Relaxed structures from a DFT study of Al on Ga's site at the threading mixed (a+c) dislocation in GaN (P63mc)

They can include metastable forms and reference structures, such as a clean host or a free molecule. Learned potentials proposed many of the starting structures, and made any amorphous part.

The defect in the dipole's cell (AlGa335N336), relaxed in r2SCAN:
672
Lattice="19.2073 -19.3712 2.4399 18.9034 19.3712 -3.2153 0 0 10.3674" pbc="T T T"
N 16.953 11.996 -1.868
N 21.71 9.215 -1.776
N 20.169 11.986 -1.759
N 23.337 11.995 -1.795
N 15.479 14.845 -1.814
N 18.727 14.77 -1.66
Ga 13.677 10.167 -1.553
N 21.921 14.763 -1.638
Ga 28.044 7.448 -1.507
Ga 26.451 10.162 -1.373
N 20.629 17.536 -1.433
N 17.452 17.573 -1.445
Ga 16.893 10.12 -1.277
Ga 15.338 12.95 -1.32
Ga 24.914 7.425 -1.202
Ga 23.3 10.159 -1.181
Ga 24.938 12.915 -1.187
Ga 26.626 4.717 -1.127
Ga 18.547 7.351 -1.141
Ga 21.758 7.388 -1.085
Ga 20.114 10.134 -1.15
Ga 18.573 12.9 -1.13
Ga 21.774 12.907 -1.091
Ga 17.154 15.701 -1.002
Ga 20.338 4.613 -0.91
Ga 23.515 4.647 -0.937
Ga 20.359 15.672 -0.94
Ga 28.593 2.094 -0.795
Ga 25.462 1.913 -0.691
Ga 19.083 18.452 -0.715
Ga 35.333 0.978 -0.632
Ga 32.2 1.269 -0.621
Ga 19.144 1.822 -0.62
Ga 22.305 1.865 -0.628
Ga 30.313 -0.506 -0.489
N 32.569 4.796 -0.413
Ga 21.061 -0.928 -0.291
Ga 24.223 -0.889 -0.318
Ga 27.363 -0.807 -0.333
N 7.078 4.641 -0.28
Ga 12.85 0.537 -0.125
Ga 34.167 3.791 -0.12
N 10.352 4.575 -0.112
N 8.86 7.397 -0.063
Ga 26.215 -3.632 0.026
Ga 9.882 0.84 0.031
Ga 3.566 0.918 0.05
Ga 6.731 0.911 0.038
N 31.309 -4.39 0.117
N 10.522 10.209 0.098
Ga 29.49 -3.552 0.243
N 12.117 7.326 0.219
Ga 16.793 -3.801 0.32
Ga 5.442 3.695 0.263
Ga 8.653 3.664 0.331
N 29.561 4.801 0.265
N 13.713 4.41 0.402
N 27.982 7.47 0.433
N 13.721 10.182 0.42
Ga 7.209 6.469 0.454
Ga 11.926 3.576 0.558
Ga 10.427 6.413 0.64
N 15.328 7.284 0.591
N 26.406 10.183 0.572
N 15.374 12.97 0.648
Ga 31.273 -6.287 0.724
N 12.202 -4.774 0.725
Ga 31.205 4.094 0.703
N 24.892 7.418 0.744
N 16.916 10.124 0.689
Ga 15.398 -6.589 0.835
N 26.599 4.69 0.815
N 18.566 7.331 0.823
N 20.115 10.136 0.808
N 23.278 10.167 0.77
N 18.572 12.919 0.83
N 24.894 12.946 0.762
N 10.643 -7.44 0.883
N 17.131 4.504 0.93
Ga 29.609 6.605 0.886
N 21.761 7.375 0.869
Ga 12.08 9.207 0.865
N 21.749 12.929 0.863
N 33.482 -1.652 0.995
N 20.366 4.581 1.05
N 23.527 4.622 1.015
Ga 13.672 6.289 1.017
N 17.132 15.729 0.959
N 20.323 15.705 1.017
Ga 13.843 -9.271 1.074
Ga 28.018 9.274 1.06
Ga 13.693 12.058 1.07
N 7.55 -7.388 1.234
Ga 13.845 -4.066 1.186
Ga 33.129 -3.532 1.243
N 28.649 2.011 1.155
Ga 15.275 9.176 1.188
N 19.042 18.494 1.239
Ga 12.275 -6.586 1.334
N 9.225 -4.667 1.265
N 35.354 1.032 1.328
N 32.236 1.343 1.318
N 19.172 1.778 1.34
N 22.337 1.832 1.329
N 25.499 1.874 1.267
Ga 26.503 6.533 1.313
Ga 24.879 9.25 1.34
Ga 16.932 11.983 1.348
N 30.294 -0.526 1.435
N 16.014 1.633 1.356
Ga 28.202 3.84 1.406
Ga 16.952 6.401 1.405
Ga 18.509 9.2 1.403
Ga 23.339 11.993 1.439
Ga 15.449 14.801 1.398
Ga 10.694 -9.244 1.499
N 6.158 -4.608 1.493
Ga 20.19 6.451 1.549
Ga 23.372 6.48 1.519
Ga 21.716 9.226 1.454
Ga 20.156 11.978 1.467
N 11.202 -1.987 1.563
N 24.248 -0.926 1.637
N 27.378 -0.853 1.616
Ga 15.614 3.505 1.594
Ga 18.702 14.747 1.561
Ga 21.902 14.747 1.591
N 8.057 -1.851 1.682
N 14.766 -1.367 1.707
N 17.907 -1.061 1.726
N 21.086 -0.967 1.666
Ga 35.141 -0.852 1.74
Ga 18.815 3.651 1.747
Ga 25.142 3.733 1.683
Ga 9.164 -6.506 1.778
Ga 10.83 -3.825 1.848
N 4.895 -1.832 1.758
N 12.834 0.567 1.805
Ga 22.001 3.697 1.771
N 34.138 3.871 1.81
Ga 17.428 17.538 1.78
Ga 20.601 17.513 1.794
N 23.036 -3.713 1.948
Ga 32.112 -0.577 1.879
N 19.876 -3.752 2.024
N 26.244 -3.673 1.988
N 3.592 0.943 2.005
N 6.756 0.939 1.993
N 9.897 0.881 1.982
Ga 23.974 0.95 2.049
Ga 27.16 1.035 1.987
Ga 30.361 1.485 2.024
N 23.068 -14.725 2.124
Ga 7.765 -3.71 2.132
Ga 17.674 0.827 2.108
Ga 20.811 0.909 2.082
Ga 33.847 2.018 2.125
N 19.898 -14.721 2.192
N 21.624 -6.488 2.192
N 24.818 -6.459 2.174
N 29.513 -3.558 2.189
N 5.468 3.719 2.221
N 21.63 -11.98 2.272
N 24.827 -11.969 2.253
N 23.269 -9.225 2.263
N 26.487 -9.197 2.321
N 28.058 -6.397 2.324
N 16.772 -3.884 2.257
Ga 4.629 -3.692 2.252
Ga 14.655 0.575 2.252
N 8.684 3.698 2.294
N 16.784 -14.652 2.386
N 18.475 -11.967 2.435
N 20.094 -9.246 2.362
N 18.474 -6.539 2.375
Ga 19.559 -1.886 2.443
Ga 22.721 -1.841 2.387
Ga 25.886 -1.79 2.382
Ga 29.052 -1.664 2.355
Ga 12.88 -1.403 2.407
Ga 9.705 -1.005 2.384
Ga 6.52 -0.932 2.449
N 7.232 6.488 2.414
Ga 19.605 -18.451 2.523
Ga 16.394 -2.037 2.535
Ga 3.346 -0.924 2.487
N 11.959 3.596 2.516
N 31.068 3.755 2.517
N 16.937 -9.255 2.621
N 10.463 6.431 2.606
Ga 21.474 -15.684 2.724
N 31.34 -6.29 2.702
Ga 21.495 -4.623 2.692
Ga 24.672 -4.583 2.669
Ga 11.563 1.699 2.715
Ga 2.043 1.847 2.732
Ga 5.211 1.85 2.71
Ga 8.384 1.817 2.724
Ga 18.335 -15.674 2.838
N 15.337 -11.931 2.755
Ga 23.239 -7.371 2.846
N 15.34 -6.561 2.773
Ga 27.93 -4.494 2.797
N 29.548 6.536 2.826
N 12.116 9.199 2.838
Ga 20.062 -12.919 2.943
Ga 23.222 -12.908 2.854
Ga 21.697 -10.154 2.94
Ga 24.875 -10.125 2.913
Ga 26.444 -7.326 2.901
Ga 18.39 -4.684 2.861
Ga 7.098 4.613 2.942
Ga 32.671 4.683 2.873
Ga 28.084 -10.112 3.036
N 13.787 -9.24 3.014
Ga 20.09 -7.41 2.953
N 13.727 -3.782 3.004
N 13.734 6.299 2.995
N 27.97 9.242 3.001
N 13.716 12.069 3.044
Ga 18.553 -10.162 3.12
Ga 29.678 -7.27 3.138
Ga 10.358 4.532 3.1
Ga 16.94 -12.882 3.181
N 12.205 -11.895 3.202
Ga 16.969 -7.44 3.237
N 33.116 -3.529 3.198
Ga 8.85 7.38 3.154
N 15.306 9.173 3.16
N 12.213 -6.528 3.274
Ga 15.318 -4.722 3.33
N 28.1 3.744 3.346
N 26.447 6.488 3.257
N 24.851 9.233 3.287
Ga 10.488 10.196 3.31
N 16.953 11.997 3.316
N 10.637 -9.208 3.44
Ga 31.359 -4.422 3.354
N 16.978 6.38 3.371
Ga 12.079 7.3 3.429
N 18.523 9.196 3.365
N 21.71 9.215 3.408
N 20.168 11.986 3.425
N 23.336 11.996 3.389
N 15.479 14.846 3.37
Ga 15.414 -10.141 3.451
N 15.541 3.52 3.529
Ga 29.706 4.74 3.515
N 20.18 6.427 3.507
N 23.338 6.447 3.47
N 18.726 14.772 3.524
N 21.921 14.763 3.546
Ga 13.834 -12.801 3.594
N 25.072 3.679 3.63
Ga 13.757 4.419 3.641
Ga 13.677 10.168 3.631
Ga 13.839 -7.445 3.672
N 9.104 -6.464 3.721
N 35.107 -0.81 3.692
N 18.769 3.62 3.705
N 21.949 3.654 3.725
Ga 28.044 7.447 3.675
N 17.45 17.578 3.74
N 10.735 -3.741 3.784
N 32.084 -0.562 3.815
Ga 15.295 7.292 3.801
Ga 26.451 10.162 3.811
N 20.628 17.537 3.751
Ga 12.266 -10.109 3.871
N 27.088 0.975 3.948
Ga 16.893 10.12 3.907
Ga 15.338 12.95 3.864
Ga 12.349 -4.729 3.971
N 20.755 0.859 4.035
N 23.909 0.895 4.005
N 30.289 1.359 3.962
Ga 18.547 7.351 4.043
Ga 24.914 7.425 3.982
Ga 20.114 10.134 4.034
Ga 23.299 10.159 4.003
Ga 24.938 12.915 3.997
Ga 10.708 -7.418 4.127
N 7.7 -3.661 4.078
N 17.624 0.787 4.057
N 33.838 2.101 4.076
Ga 17.085 4.556 4.143
Ga 26.622 4.717 4.058
Ga 21.758 7.388 4.098
Ga 18.572 12.901 4.054
Ga 21.774 12.908 4.093
N 4.578 -3.653 4.203
Ga 33.464 -1.723 4.215
N 14.618 0.548 4.185
Ga 23.513 4.647 4.247
Ga 17.153 15.703 4.182
Ga 20.359 15.673 4.244
N 22.669 -1.892 4.342
N 25.835 -1.847 4.337
N 28.975 -1.757 4.31
N 12.826 -1.328 4.343
N 9.646 -0.953 4.344
Ga 20.337 4.613 4.273
N 19.507 -1.94 4.398
N 3.296 -0.883 4.441
N 6.462 -0.885 4.405
Ga 28.59 2.091 4.389
N 19.628 -18.42 4.48
Ga 7.575 -7.387 4.474
Ga 9.254 -4.692 4.509
N 16.391 -2.115 4.486
Ga 25.461 1.912 4.492
Ga 19.082 18.454 4.469
N 21.445 -4.664 4.645
N 24.644 -4.618 4.629
Ga 35.331 0.981 4.553
Ga 32.2 1.271 4.563
Ga 15.989 1.71 4.578
Ga 19.144 1.822 4.564
Ga 22.304 1.865 4.555
N 21.491 -15.66 4.678
Ga 6.151 -4.623 4.729
Ga 30.314 -0.509 4.69
N 11.5 1.781 4.673
N 1.995 1.888 4.686
N 5.167 1.89 4.665
N 8.344 1.865 4.681
N 18.339 -15.641 4.788
N 23.232 -12.891 4.808
N 23.22 -7.387 4.801
N 18.314 -4.741 4.806
N 27.92 -4.546 4.767
Ga 11.149 -2.073 4.796
N 32.561 4.784 4.802
N 20.055 -12.902 4.893
N 21.683 -10.151 4.891
N 24.881 -10.122 4.871
N 20.045 -7.43 4.901
N 26.448 -7.342 4.865
Ga 8.025 -1.885 4.908
Ga 14.736 -1.285 4.944
Ga 17.886 -0.999 4.948
Ga 21.061 -0.928 4.893
Ga 24.223 -0.89 4.866
Ga 27.363 -0.809 4.85
N 7.077 4.64 4.904
N 28.109 -10.112 5.002
Ga 4.866 -1.855 4.986
N 16.909 -12.861 5.123
N 18.517 -10.162 5.065
N 29.715 -7.287 5.112
Ga 12.85 0.537 5.059
Ga 34.162 3.793 5.082
N 10.351 4.575 5.072
N 8.86 7.397 5.121
Ga 18.092 -17.505 5.242
N 16.901 -7.471 5.18
Ga 23.012 -3.679 5.175
Ga 26.215 -3.632 5.209
Ga 9.881 0.84 5.214
Ga 3.566 0.919 5.233
Ga 6.731 0.911 5.222
N 15.202 -4.813 5.268
N 31.308 -4.39 5.301
Ga 19.863 -3.712 5.256
N 10.522 10.209 5.282
Ga 19.95 -14.756 5.427
Ga 23.104 -14.752 5.353
N 15.358 -10.161 5.392
Ga 21.624 -6.462 5.424
Ga 24.801 -6.431 5.4
Ga 29.489 -3.552 5.426
Ga 5.442 3.695 5.447
N 12.117 7.325 5.403
N 13.764 -12.846 5.533
Ga 21.66 -11.991 5.505
Ga 24.838 -11.978 5.479
Ga 23.276 -9.215 5.493
Ga 26.474 -9.191 5.543
Ga 28.022 -6.377 5.543
Ga 16.793 -3.801 5.503
Ga 8.652 3.664 5.515
N 29.561 4.79 5.456
Ga 16.853 -14.708 5.628
Ga 20.12 -9.239 5.598
N 13.765 -7.48 5.612
Ga 18.496 -6.511 5.616
N 13.713 4.41 5.585
Ga 7.209 6.469 5.638
N 27.982 7.468 5.615
N 13.721 10.182 5.604
Ga 18.526 -11.987 5.673
Ga 11.925 3.576 5.741
N 12.203 -10.14 5.812
Ga 10.427 6.413 5.823
N 15.328 7.284 5.775
N 26.407 10.182 5.755
N 15.374 12.97 5.832
Ga 16.984 -9.268 5.863
Ga 31.273 -6.287 5.908
N 12.202 -4.773 5.909
Ga 31.199 4.079 5.914
N 24.893 7.418 5.928
N 16.916 10.124 5.873
N 24.894 12.945 5.946
Ga 15.398 -11.974 5.998
Ga 15.398 -6.589 6.018
N 26.597 4.689 6
N 18.565 7.331 6.007
Ga 12.08 9.207 6.049
N 20.114 10.136 5.992
N 23.278 10.167 5.953
N 18.572 12.918 6.014
N 21.749 12.929 6.046
N 10.642 -7.439 6.067
N 17.131 4.504 6.114
Ga 29.607 6.6 6.068
N 21.76 7.375 6.053
N 17.132 15.729 6.142
N 33.482 -1.65 6.179
N 20.365 4.581 6.233
N 23.526 4.622 6.199
Ga 13.672 6.289 6.2
Ga 28.019 9.271 6.244
N 20.324 15.704 6.201
Ga 13.843 -9.271 6.257
N 28.645 2.006 6.34
Ga 13.693 12.058 6.254
Ga 12.276 -11.936 6.449
N 7.549 -7.388 6.418
N 9.224 -4.667 6.449
Ga 13.845 -4.066 6.37
Ga 33.129 -3.531 6.427
Ga 15.275 9.176 6.372
N 19.042 18.494 6.423
Ga 12.275 -6.586 6.518
N 35.344 1.044 6.514
N 32.225 1.348 6.502
N 16.014 1.633 6.54
N 19.172 1.778 6.524
N 22.336 1.832 6.513
N 25.497 1.873 6.451
Ga 26.503 6.533 6.498
Ga 24.879 9.25 6.524
Ga 16.932 11.983 6.532
N 30.295 -0.536 6.616
Ga 28.198 3.836 6.592
Ga 16.952 6.401 6.588
Ga 18.509 9.2 6.587
Ga 21.716 9.226 6.638
Ga 23.339 11.993 6.622
Ga 15.449 14.801 6.582
Ga 10.692 -9.242 6.683
N 6.158 -4.608 6.677
N 11.202 -1.987 6.747
Ga 20.19 6.451 6.733
Ga 23.372 6.48 6.703
Ga 20.156 11.978 6.651
Ga 18.702 14.746 6.745
N 24.248 -0.926 6.821
N 27.378 -0.855 6.8
Ga 15.614 3.505 6.778
Ga 21.902 14.747 6.775
N 8.057 -1.851 6.866
N 4.894 -1.832 6.941
N 14.765 -1.367 6.891
N 17.907 -1.061 6.91
N 21.086 -0.968 6.85
Ga 35.139 -0.846 6.924
Ga 18.815 3.651 6.931
Ga 25.14 3.733 6.867
Ga 9.163 -6.506 6.962
Ga 10.829 -3.825 7.032
N 12.834 0.567 6.989
Ga 22.001 3.697 6.955
N 34.091 3.904 7.025
Ga 17.429 17.537 6.963
Ga 20.601 17.513 6.978
N 23.036 -3.713 7.132
Ga 32.115 -0.578 7.063
N 18.042 -17.456 7.196
N 19.876 -3.753 7.208
N 26.244 -3.674 7.171
N 3.591 0.943 7.189
N 6.755 0.939 7.177
N 9.896 0.881 7.166
Ga 23.973 0.95 7.233
Ga 27.155 1.033 7.173
Ga 30.344 1.449 7.199
N 23.067 -14.725 7.308
Ga 7.765 -3.71 7.316
Ga 17.674 0.826 7.291
Ga 20.81 0.908 7.266
Ga 33.832 2.035 7.311
N 19.896 -14.721 7.377
N 24.827 -11.969 7.437
N 23.269 -9.225 7.447
N 21.624 -6.488 7.375
N 24.818 -6.459 7.357
N 16.772 -3.885 7.441
Ga 4.629 -3.692 7.435
N 29.512 -3.561 7.373
Ga 14.655 0.575 7.436
N 5.466 3.719 7.405
N 21.629 -11.98 7.455
N 20.093 -9.247 7.545
N 26.487 -9.197 7.505
N 28.058 -6.398 7.508
Ga 29.05 -1.669 7.541
N 8.683 3.698 7.477
N 16.776 -14.656 7.573
N 18.473 -11.968 7.618
N 18.474 -6.54 7.559
Ga 19.559 -1.886 7.626
Ga 22.721 -1.841 7.571
Ga 25.885 -1.791 7.565
Ga 12.88 -1.403 7.59
Ga 9.705 -1.005 7.568
Ga 6.519 -0.932 7.633
N 7.232 6.488 7.598
Ga 19.604 -18.451 7.707
Ga 16.393 -2.038 7.719
Ga 3.345 -0.924 7.671
N 11.959 3.596 7.7
N 31.119 3.808 7.73
N 16.936 -9.258 7.806
N 10.463 6.431 7.79
Ga 21.472 -15.684 7.908
N 15.33 -11.938 7.941
N 31.34 -6.291 7.886
Ga 21.495 -4.623 7.876
Ga 24.672 -4.584 7.853
Ga 11.563 1.699 7.898
Ga 2.042 1.847 7.916
Ga 5.21 1.85 7.894
Ga 8.384 1.817 7.908
Ga 18.332 -15.675 8.022
Ga 23.222 -12.908 8.037
Ga 23.239 -7.371 8.03
N 15.339 -6.562 7.957
Ga 18.39 -4.685 8.044
Ga 27.929 -4.495 7.981
N 29.544 6.542 8.005
N 12.116 9.199 8.022
Ga 20.061 -12.919 8.127
Ga 21.697 -10.154 8.124
Ga 24.875 -10.125 8.096
Ga 20.089 -7.411 8.137
Ga 26.443 -7.326 8.085
Ga 7.097 4.614 8.125
Al 32.666 4.704 8.071
Ga 28.084 -10.112 8.22
N 13.786 -9.241 8.197
N 13.727 -3.782 8.188
N 13.734 6.299 8.179
N 27.969 9.243 8.185
N 13.716 12.069 8.228
Ga 18.552 -10.163 8.305
Ga 29.678 -7.271 8.322
Ga 10.358 4.532 8.284
Ga 8.85 7.38 8.338
N 15.306 9.173 8.344
Ga 16.938 -12.883 8.364
N 12.208 -11.899 8.392
Ga 16.968 -7.441 8.421
N 33.116 -3.529 8.381
N 26.448 6.488 8.442
N 12.213 -6.529 8.457
Ga 15.318 -4.723 8.514
Ga 31.36 -4.423 8.538
N 28.107 3.747 8.528
N 18.524 9.196 8.549
N 24.851 9.233 8.47
Ga 10.488 10.196 8.494
Ga 15.412 -10.145 8.633
N 10.637 -9.21 8.624
N 16.978 6.38 8.555
Ga 12.079 7.3 8.613
N 15.541 3.52 8.712
Ga 29.715 4.746 8.692
N 20.18 6.426 8.69
N 23.338 6.447 8.654
Ga 13.832 -12.81 8.794
N 25.075 3.68 8.814
Ga 13.757 4.42 8.824
Ga 13.839 -7.446 8.855
N 9.104 -6.465 8.905
N 35.107 -0.811 8.875
N 18.77 3.62 8.889
N 21.95 3.655 8.909
N 10.735 -3.741 8.968
N 32.083 -0.563 8.998
Ga 15.295 7.292 8.985
Ga 12.266 -10.11 9.055
N 27.089 0.977 9.133
N 30.29 1.362 9.139
Ga 12.349 -4.729 9.155
N 17.624 0.787 9.241
N 20.755 0.859 9.219
N 23.909 0.896 9.189
Ga 10.708 -7.419 9.311
N 7.7 -3.661 9.262
N 33.84 2.097 9.259
Ga 17.085 4.556 9.327
N 4.578 -3.653 9.387
Ga 33.464 -1.723 9.4
N 14.618 0.548 9.369
N 22.669 -1.892 9.525
N 25.836 -1.847 9.52
N 28.976 -1.755 9.495
N 12.826 -1.328 9.527
N 9.646 -0.953 9.528
N 19.507 -1.94 9.581
N 3.296 -0.883 9.625
N 6.462 -0.885 9.589
N 19.625 -18.418 9.664
Ga 7.576 -7.388 9.658
Ga 9.254 -4.693 9.692
N 16.391 -2.115 9.67
N 21.445 -4.664 9.828
N 24.644 -4.618 9.813
Ga 15.989 1.71 9.762
N 5.167 1.89 9.849
N 21.487 -15.66 9.862
Ga 6.152 -4.624 9.912
N 11.5 1.781 9.857
N 1.995 1.888 9.87
N 8.344 1.865 9.865
N 18.329 -15.639 9.973
N 23.231 -12.891 9.992
N 23.22 -7.387 9.985
N 26.448 -7.342 10.049
N 18.314 -4.742 9.989
N 27.92 -4.545 9.951
Ga 11.15 -2.073 9.98
N 20.054 -12.902 10.076
N 21.683 -10.151 10.075
N 24.88 -10.122 10.054
N 20.045 -7.43 10.084
Ga 8.026 -1.885 10.092
Ga 14.736 -1.285 10.128
Ga 17.886 -0.999 10.132
N 18.517 -10.162 10.249
N 28.108 -10.112 10.186
Ga 4.866 -1.855 10.169
N 16.909 -12.859 10.305
N 29.715 -7.287 10.296
Ga 18.087 -17.503 10.427
N 16.901 -7.472 10.364
Ga 19.863 -3.712 10.44
Ga 23.012 -3.678 10.359
Ga 23.102 -14.752 10.536
N 15.202 -4.814 10.452
Ga 19.945 -14.756 10.61
N 15.356 -10.163 10.574
Ga 21.624 -6.462 10.608
Ga 24.801 -6.431 10.583
N 13.77 -12.881 10.739
Ga 21.659 -11.991 10.688
Ga 24.837 -11.978 10.662
Ga 23.276 -9.215 10.676
Ga 26.474 -9.191 10.727
Ga 28.023 -6.377 10.727
Ga 16.84 -14.705 10.809
Ga 20.12 -9.239 10.782
N 13.765 -7.481 10.796
Ga 18.496 -6.512 10.799
Ga 18.525 -11.987 10.857
N 12.206 -10.143 10.995
Ga 16.983 -9.269 11.046
Ga 15.397 -11.976 11.18
Ga 12.277 -11.941 11.627
N 18.044 -17.455 12.38
